Relaxed structures: P63/mmc Ti(0001) on Fm-3m RbI(100)

14 cells of Ti(0001) on 4 of RbI(100), with [1-100] along [011]; the film is strained by +1.9% and +0.9% in the plane and −0.8% along its normal. The learned potential PET-MAD placed the film on the substrate, for up to three pairs of terminations. DFT then relaxed up to 6 Å on each side of the interface, with the rest of the substrate held and the rest of the film rigid, and the same atoms of each slab alone.

The interface (I20Rb20Ti70), relaxed in r2SCAN+rVV10:
110
Lattice="5.1726 0 0 0 20.6904 0 0 0 40.32" pbc="T T F"
Rb 0.001 0.005 6.686
I 2.586 2.59 6.661
Rb 0.001 5.177 6.686
I 2.586 7.763 6.661
Rb 0.001 10.35 6.686
I 2.586 12.936 6.661
Rb 0.001 15.522 6.686
I 2.586 18.108 6.661
I 5.168 0.002 10.332
Rb 2.597 2.596 10.324
I 5.168 5.175 10.332
Rb 2.597 7.769 10.324
I 5.168 10.347 10.332
Rb 2.597 12.942 10.324
I 5.168 15.52 10.332
Rb 2.597 18.114 10.324
Rb 0 0 13.989
I 2.586 2.586 13.989
Rb 0 5.173 13.989
I 2.586 7.759 13.989
Rb 0 10.345 13.989
I 2.586 12.931 13.989
Rb 0 15.518 13.989
I 2.586 18.104 13.989
I 0.038 10.338 17.548
I 0.028 5.122 17.589
Rb 2.622 7.774 17.622
Rb 2.622 12.907 17.618
I 0.029 15.55 17.58
Rb 2.609 2.597 17.687
Rb 2.611 18.073 17.735
I 0.021 20.687 17.706
Rb 0.094 5.403 21.212
I 2.718 7.81 21.182
Rb 0.148 10.339 21.2
I 2.723 12.859 21.174
Rb 0.099 15.28 21.2
Rb 0.073 20.637 21.39
I 2.555 17.809 21.945
I 2.518 2.856 22.054
Ti 2.889 7.417 24.175
Ti 2.878 13.203 24.156
Ti 0.353 2.958 24.432
Ti 0.375 17.656 24.458
Ti 2.992 19.262 24.535
Ti 2.994 1.344 24.569
Ti 2.922 4.589 24.563
Ti 2.92 16.026 24.56
Ti 0.297 5.946 24.707
Ti 0.377 8.84 24.662
Ti 2.851 10.312 24.697
Ti 0.377 11.773 24.668
Ti 0.313 14.669 24.698
Ti 0.288 20.64 24.749
Ti 3.85 2.942 26.627
Ti 3.845 17.676 26.62
Ti 1.194 1.52 26.704
Ti 1.19 4.339 26.726
Ti 1.344 7.38 26.729
Ti 3.807 8.753 26.713
Ti 3.806 11.858 26.716
Ti 1.346 13.232 26.729
Ti 3.765 14.656 26.744
Ti 1.192 16.26 26.734
Ti 1.225 19.09 26.71
Ti 3.756 5.955 26.752
Ti 1.143 10.303 26.835
Ti 3.708 20.633 26.821
Ti 2.91 1.435 29.038
Ti 0.323 2.913 29.038
Ti 2.91 4.391 29.038
Ti 0.323 5.869 29.038
Ti 2.91 7.347 29.038
Ti 0.323 8.825 29.038
Ti 2.91 10.303 29.038
Ti 0.323 11.78 29.038
Ti 2.91 13.258 29.038
Ti 0.323 14.736 29.038
Ti 2.91 16.214 29.038
Ti 0.323 17.692 29.038
Ti 2.91 19.17 29.038
Ti 0.323 20.648 29.038
Ti 1.216 1.432 31.375
Ti 3.802 2.91 31.375
Ti 1.216 4.388 31.375
Ti 3.802 5.866 31.375
Ti 1.216 7.344 31.375
Ti 3.802 8.821 31.375
Ti 1.216 10.299 31.375
Ti 3.802 11.777 31.375
Ti 1.216 13.255 31.375
Ti 3.802 14.733 31.375
Ti 1.216 16.211 31.375
Ti 3.802 17.689 31.375
Ti 1.216 19.166 31.375
Ti 3.802 20.644 31.375
Ti 2.918 1.43 33.527
Ti 0.332 2.908 33.527
Ti 2.918 4.386 33.527
Ti 0.332 5.864 33.527
Ti 2.918 7.342 33.527
Ti 0.332 8.82 33.527
Ti 2.918 10.297 33.527
Ti 0.332 11.775 33.527
Ti 2.918 13.253 33.527
Ti 0.332 14.731 33.527
Ti 2.918 16.209 33.527
Ti 0.332 17.687 33.527
Ti 2.918 19.165 33.527
Ti 0.332 20.643 33.527

The strained slab of P63/mmc Ti(0001) alone (Ti70), relaxed in r2SCAN+rVV10:
70
Lattice="5.1726 0 0 0 20.6904 0 0 0 22.4" pbc="T T F"
Ti 2.969 1.444 6.744
Ti 0.38 2.92 6.744
Ti 2.967 4.397 6.739
Ti 0.383 5.877 6.746
Ti 2.967 7.356 6.741
Ti 0.381 8.832 6.74
Ti 2.967 10.31 6.747
Ti 0.381 11.789 6.74
Ti 2.967 13.266 6.742
Ti 0.383 14.744 6.745
Ti 2.968 16.224 6.738
Ti 0.38 17.701 6.745
Ti 2.969 19.177 6.744
Ti 0.384 20.656 6.738
Ti 1.264 1.441 8.872
Ti 3.85 2.924 8.873
Ti 1.267 4.398 8.873
Ti 3.848 5.876 8.87
Ti 1.265 7.358 8.872
Ti 3.852 8.83 8.873
Ti 1.261 10.311 8.872
Ti 3.852 11.791 8.872
Ti 1.265 13.264 8.873
Ti 3.849 14.746 8.87
Ti 1.268 16.223 8.872
Ti 3.85 17.698 8.874
Ti 1.265 19.181 8.872
Ti 3.856 20.656 8.87
Ti 2.957 1.444 11.203
Ti 0.371 2.921 11.203
Ti 2.957 4.399 11.203
Ti 0.371 5.877 11.203
Ti 2.957 7.355 11.203
Ti 0.371 8.833 11.203
Ti 2.957 10.311 11.203
Ti 0.371 11.789 11.203
Ti 2.957 13.267 11.203
Ti 0.371 14.745 11.203
Ti 2.957 16.223 11.203
Ti 0.371 17.7 11.203
Ti 2.957 19.178 11.203
Ti 0.371 20.656 11.203
Ti 1.263 1.44 13.54
Ti 3.85 2.918 13.54
Ti 1.263 4.396 13.54
Ti 3.85 5.874 13.54
Ti 1.263 7.352 13.54
Ti 3.85 8.83 13.54
Ti 1.263 10.308 13.54
Ti 3.85 11.786 13.54
Ti 1.263 13.264 13.54
Ti 3.85 14.741 13.54
Ti 1.263 16.219 13.54
Ti 3.85 17.697 13.54
Ti 1.263 19.175 13.54
Ti 3.85 20.653 13.54
Ti 2.966 1.439 15.692
Ti 0.38 2.917 15.692
Ti 2.966 4.394 15.692
Ti 0.38 5.872 15.692
Ti 2.966 7.35 15.692
Ti 0.38 8.828 15.692
Ti 2.966 10.306 15.692
Ti 0.38 11.784 15.692
Ti 2.966 13.262 15.692
Ti 0.38 14.74 15.692
Ti 2.966 16.218 15.692
Ti 0.38 17.695 15.692
Ti 2.966 19.173 15.692
Ti 0.38 20.651 15.692
